Relaxed surfaces of Be2O3CSc2 (P21)

Miller indices refer to the conventional cell with roughly a = 7.2 Å, b = 4.5 Å, c = 4.8 Å, beta = 90.5°. A slab's termination, or an adsorbate's site, needn't be the most stable one. Unless it was free, the lattice is the bulk crystal's, which may come from another functional.

A (100) slab (8 Be, 4 C, 12 O and 8 Sc atoms), relaxed in r2SCAN with the first 12 atoms held:
32
Lattice="4.5316 0 0 0 4.7223 0 0 0 27.6919" pbc="T T F"
Sc 2.008 2.145 12.934
O 4.273 2.194 12.945
Sc 4.27 4.638 12.891
C 2.003 4.684 12.946
Be 2.276 4.197 14.746
Be 0.041 2.65 14.901
O 1.642 2.66 14.938
O 3.916 4.059 14.925
O 1.65 0.304 15.98
Be 2.307 1.713 16.005
O 3.907 1.702 15.967
Be 0.01 0.166 16.159
O 1.71 2.684 7.48
O 3.977 4.107 7.543
Be 0.201 2.803 7.693
Be 2.477 3.978 7.714
Be 2.454 1.623 8.268
O 1.728 0.312 8.563
O 3.984 1.76 8.578
Be 0.075 0.242 8.77
C 4.286 4.495 10.605
Sc 4.254 2.289 10.665
Sc 2.003 4.564 10.74
O 2.004 2.255 10.798
O 2.012 2.153 17.986
Sc 4.282 2.198 17.986
C 4.274 4.419 17.974
Sc 2.005 4.464 18.018
O 4.266 2.161 20.112
Sc 2.016 2.073 20.208
Sc 4.277 4.477 20.162
C 2.005 4.574 20.271

A (100) slab (8 Be, 4 C, 12 O and 8 Sc atoms), relaxed in r2SCAN:
32
Lattice="4.5316 0 0 0 4.7223 0 0 0 27.3184" pbc="T T F"
C 1.996 4.645 7.389
Sc 1.973 2.32 7.522
Sc 4.229 0.06 7.555
O 4.256 2.19 7.775
Be 2.271 4.256 9.309
Be 0.013 2.688 9.379
O 1.663 2.74 9.512
O 3.928 4.175 9.481
O 1.658 0.39 10.525
Be 2.317 1.805 10.598
O 3.92 1.805 10.557
Be 0.022 0.266 10.73
O 2.016 2.254 12.498
Sc 4.292 2.31 12.529
C 4.283 4.498 12.525
Sc 2.018 4.538 12.569
Sc 4.283 4.637 14.749
Sc 2.027 2.142 14.79
O 4.281 2.199 14.82
C 2.017 4.677 14.794
Be 2.288 4.186 16.588
Be 0.051 2.647 16.721
O 1.654 2.647 16.762
O 3.924 4.063 16.794
O 1.662 0.278 17.837
O 3.929 1.712 17.807
Be 2.279 1.764 17.939
Be 0.006 0.196 18.01
O 1.99 2.262 19.544
Sc 4.239 2.133 19.797
Sc 1.963 4.392 19.764
C 4.262 4.529 19.929

A (001) slab (12 Be, 6 C, 18 O and 12 Sc atoms), relaxed in r2SCAN with the first 16 atoms held:
48
Lattice="4.5316 0 0 0 7.2968 0 0 0 27.6679" pbc="T T F"
O 3.916 0.638 12.172
Be 2.276 0.818 12.308
Sc 2.004 4.851 12.598
C 4.269 4.905 12.551
Sc 4.27 2.679 12.726
C 2.003 2.625 12.773
Be 0.01 6.711 13.016
O 1.65 6.892 13.152
Be 2.307 6.885 14.561
O 3.907 6.922 14.55
Sc 2.008 2.664 14.956
O 4.273 2.653 15.005
O 2.007 4.935 15.041
Sc 4.274 4.924 15.09
Be 0.041 0.703 15.485
O 1.642 0.666 15.496
O 3.863 0.606 7.367
Be 2.387 0.862 7.706
Sc 4.324 2.52 8.035
Sc 2.03 4.759 7.962
C 4.284 4.769 8.044
C 2.022 2.551 8.143
Be 4.515 6.696 8.17
O 1.643 6.875 8.323
Be 2.31 6.943 9.758
O 3.893 6.938 9.8
O 4.286 2.501 10.335
Sc 2.025 2.626 10.282
O 2.009 4.858 10.311
Sc 4.279 4.939 10.28
Be 0.017 0.749 10.73
O 1.636 0.616 10.776
O 3.92 0.676 16.925
Be 2.27 0.888 17.015
Sc 4.272 2.746 17.306
Sc 2.005 4.932 17.311
C 2.007 2.694 17.41
C 4.269 5.01 17.415
Be 0.035 6.815 17.795
O 1.654 7.014 17.967
Be 2.299 7.151 19.388
Sc 2.054 2.749 19.515
Sc 4.258 4.94 19.526
O 3.888 7.06 19.474
O 4.245 2.615 19.639
O 1.997 4.804 19.683
Be 0.121 1.056 19.937
O 1.594 0.888 20.303

A (101) slab (12 Be, 6 C, 18 O and 12 Sc atoms), relaxed in r2SCAN with the first 20 atoms held:
48
Lattice="4.5316 0 0 0 8.7403 0 0 0 26.65" pbc="T T F"
Sc 2.008 5.983 11.269
O 4.273 6 11.316
Be 0.01 2.201 11.392
O 1.65 2.426 11.409
Sc 2.004 0.409 12.045
C 4.269 0.429 11.977
Be 2.307 3.181 12.598
O 3.907 3.206 12.569
Be 0.041 4.619 12.773
O 1.642 4.594 12.802
Sc 4.27 7.391 13.327
C 2.003 7.371 13.395
O 3.916 5.374 13.963
Be 2.276 5.599 13.979
O 2.007 1.8 14.056
Sc 4.274 1.817 14.103
Sc 2.008 8.583 15.211
Be 0.01 4.801 15.334
O 4.273 8.6 15.258
O 1.65 5.026 15.351
O 1.622 8.456 7.295
Be 0.144 8.194 7.594
Be 2.342 0.807 8.076
Sc 2.052 6.62 8.227
O 3.894 0.634 8.339
C 4.301 6.628 8.289
O 1.627 1.954 8.781
Be 0.132 1.841 8.912
C 2.028 4.794 9.523
Sc 4.3 4.804 9.479
O 3.929 2.722 9.944
Be 2.267 2.958 9.88
Sc 4.223 7.932 10.126
O 2.024 7.82 10.239
Sc 2.006 2.966 15.926
C 4.274 3.027 15.971
Be 2.328 5.767 16.537
O 3.907 5.755 16.627
O 1.641 7.083 17.014
Sc 4.301 1.091 17.204
Be 0.083 7.034 17.154
C 2.015 1.1 17.299
Sc 4.285 4.076 17.824
Be 2.421 8.211 17.796
O 2.003 4.071 17.968
O 3.888 7.948 18.119
Sc 2.037 2.318 18.959
O 4.261 2.425 19.022

A (201) slab (16 Be, 8 C, 24 O and 16 Sc atoms), relaxed in r2SCAN:
64
Lattice="4.5316 0 0 0 12.0059 0 0 0 27.5539" pbc="T T F"
O 4.29 11.504 7.547
Sc 1.962 11.678 7.472
O 1.606 7.518 8.53
Be 2.375 8.802 8.637
O 3.893 8.854 8.632
Be 0.001 10.287 8.757
Be 0.11 7.507 8.894
O 1.671 10.206 8.866
C 2.015 1.039 8.955
Sc 4.237 0.936 9.17
Be 2.299 11.266 10.01
Sc 2.018 6.245 10.128
O 3.925 11.096 10.076
C 4.253 6.293 10.153
Sc 1.983 2.748 10.448
O 4.266 2.551 10.553
O 1.656 11.237 11.461
Sc 4.255 7.811 11.637
Be 0.01 11.036 11.59
C 1.998 4.577 11.721
Sc 4.26 4.654 11.681
O 2.002 7.773 11.679
Be 0.008 1.875 12.097
O 1.652 1.769 12.209
O 3.907 0.412 12.328
Be 2.305 0.356 12.379
Sc 1.992 9.566 12.844
C 4.26 9.698 12.854
Be 2.301 3.096 13.011
O 3.921 2.929 13.095
Sc 2.004 6.364 13.327
O 4.267 6.375 13.316
O 2.001 11.621 14.238
Sc 4.27 11.632 14.227
Be 0.036 2.894 14.542
O 1.655 3.061 14.458
C 1.994 8.298 14.699
Sc 4.257 8.43 14.71
Be 0.04 5.633 15.175
O 1.641 5.578 15.226
O 3.918 4.221 15.345
Be 2.273 4.114 15.457
C 4.264 1.413 15.833
Sc 1.994 1.335 15.872
Sc 1.989 10.185 15.917
O 4.268 10.223 15.875
Be 2.276 6.96 15.964
O 3.921 6.759 16.092
O 2 3.439 17.001
Sc 4.248 3.242 17.106
C 1.988 11.703 17.401
Sc 4.284 11.75 17.426
Be 0.034 6.73 17.544
O 1.659 6.899 17.478
Sc 1.972 5.054 18.384
C 4.28 4.951 18.599
O 3.937 7.79 18.687
Be 2.376 10.488 18.66
Be 2.267 7.708 18.797
O 1.627 9.142 18.922
Be 0.109 9.194 18.917
O 3.872 10.478 19.023
O 2.024 6.492 20.007
Sc 4.227 6.318 20.082
